Relaxed crystal structures

Sc6IrTe2 (P-62m), relaxed in r2SCAN:
{"group": "P-62m", "cell": {"a": 7.748, "c": 3.832}, "sites": [["Sc", "3f", 0.3873, 0, 0], ["Sc", "3g", 0.7597, 0, 0.5], ["Ir", "1a", 0, 0, 0], ["Te", "2d", "1/3", "2/3", 0.5]]}

Tm6NiTe2 (P-62m), relaxed in r2SCAN:
{"group": "P-62m", "cell": {"a": 8.207, "c": 3.871}, "sites": [["Tm", "3f", 0.3983, 0, 0], ["Tm", "3g", 0.7645, 0, 0.5], ["Ni", "1a", 0, 0, 0], ["Te", "2d", "1/3", "2/3", 0.5]]}

Sc6RuTe2 (Amm2), no spin, relaxed in r2SCAN:
{"group": "Amm2", "cell": {"a": 3.845, "b": 13.216, "c": 7.849}, "sites": [["Sc", "2a", 0, 0, 0], ["Sc", "2b", 0.5, 0, 0.3698], ["Sc", "4d", 0, 0.1931, 0.4171], ["Sc", "4e", 0.5, 0.1161, 0.7316], ["Ru", "2a", 0, 0, 0.5868], ["Te", "4e", 0.5, 0.1664, 0.1092]]}
